Relaxed point defects in BaGa2As2 (P21/c)

Each is one defect in a periodic cell, named by the atoms that it adds and removes. Nearby atoms may have rearranged, and its site needn't be the most stable one. Unless it was free, the lattice is the bulk crystal's, which may come from another functional.

One Ba vacancy (As48Ba23Ga48, charge -2), relaxed in r2SCAN+rVV10:
119
Lattice="0.9401 0 13.78 10.7439 -9.8879 -6.8907 10.7439 9.8879 -6.8907" pbc="T T T"
As 18.297 1.799 -10.709
Ga 16.143 2.073 -9.483
Ba 18.552 -0.976 -8.892
Ga 15.804 -4.809 -8.679
Ga 15.803 5.07 -8.684
Ga 14.814 0.149 -8.578
Ga 14.516 -2.86 -7.804
As 16.612 3.138 -7.243
As 12.996 1.076 -7.116
As 20.494 1.07 -7.115
As 15.989 -1.076 -6.71
As 12.366 -3.167 -6.564
As 12.379 6.718 -6.556
Ga 14.46 2.854 -5.999
Ba 9.402 -3.984 -5.383
Ba 16.856 -3.951 -5.395
Ba 9.408 5.956 -5.383
Ga 14.177 -0.142 -5.246
Ga 21.65 -0.144 -5.229
Ga 13.166 -5.113 -5.096
Ga 13.186 4.802 -5.107
Ba 10.484 1.004 -4.964
Ba 17.978 0.989 -4.959
Ga 12.874 -2.085 -4.362
Ga 12.866 7.815 -4.348
As 7.516 1.789 -3.785
As 14.998 1.781 -3.791
As 11.35 -6.102 -3.688
As 11.378 3.848 -3.649
As 6.858 -3.863 -3.262
As 6.858 6.043 -3.255
As 14.339 -3.86 -3.249
As 14.358 6.01 -3.244
As 10.719 -1.789 -3.117
As 18.179 -1.807 -3.113
As 10.732 8.095 -3.123
Ga 12.791 -7.851 -2.621
Ga 5.358 2.061 -2.541
Ga 12.847 2.07 -2.541
Ba 7.734 -1.016 -1.939
Ba 15.217 -1.012 -1.934
Ga 12.501 -4.847 -1.839
Ga 12.551 5.071 -1.775
Ga 11.549 0.126 -1.663
Ga 19.015 0.11 -1.644
Ga 4.039 0.151 -1.629
Ba 8.853 -5.978 -1.547
Ba 16.327 3.949 -1.507
Ba 8.848 3.963 -1.508
Ga 3.789 -2.859 -0.905
Ga 11.26 -2.885 -0.917
Ga 18.706 -2.844 -0.868
Ga 11.252 7.026 -0.934
As 13.346 -6.748 -0.365
As 13.359 3.135 -0.325
As 5.886 3.158 -0.342
As 2.249 1.081 -0.164
As 9.734 1.087 -0.226
As 17.191 1.087 -0.228
As 5.251 -1.089 0.215
As 12.705 -1.092 0.22
As 20.158 -1.102 0.244
As 9.094 -3.171 0.311
As 16.53 -3.166 0.334
As 9.103 6.731 0.335
Ga 11.209 -7.035 0.885
Ga 3.723 2.846 0.889
Ga 11.195 2.864 0.904
Ga 18.675 2.861 0.893
Ba 6.123 -3.956 1.489
Ba 13.568 -3.985 1.49
Ba 13.575 5.952 1.506
Ga 3.409 -0.141 1.664
Ga 10.886 -0.144 1.655
Ga 18.382 -0.109 1.659
Ga 9.903 -5.097 1.769
Ga 9.91 4.817 1.801
Ba 7.214 1 1.923
Ba 14.708 0.997 1.931
Ga 9.585 -2.092 2.528
Ga 17.067 -2.056 2.525
Ga 9.6 7.82 2.552
As 11.709 -8.099 3.109
As 4.251 1.788 3.103
As 11.719 1.776 3.107
As 8.09 -6.041 3.22
As 8.097 3.847 3.238
As 15.557 3.861 3.236
As 15.566 -6.036 3.251
As 11.05 -3.868 3.648
As 11.063 6.057 3.68
As 7.435 -1.789 3.774
As 14.911 -1.801 3.772
Ga 9.555 -7.814 4.369
Ga 9.567 2.073 4.354
Ba 4.437 -0.999 4.943
Ba 11.945 -1.025 4.956
Ga 9.261 -4.849 5.122
Ga 0.782 0.131 5.148
Ga 9.234 5.096 5.113
Ba 11.924 8.952 5.093
Ga 8.272 0.122 5.228
Ba 13.024 -5.977 5.419
Ba 13.044 3.945 5.378
Ba 5.565 3.956 5.38
Ga 7.974 -2.882 5.973
As 10.082 -6.74 6.565
As 10.07 3.162 6.558
As 6.463 1.076 6.672
As 1.953 -1.084 7.098
As 9.431 -1.1 7.112
As 5.808 -3.14 7.212
Ga 7.915 2.864 7.791
Ga 7.619 -0.143 8.554
Ga 6.616 -5.085 8.652
Ga 6.621 4.81 8.673
Ba 3.927 1 8.813
Ga 6.307 -2.082 9.433
As 4.158 -1.784 10.688
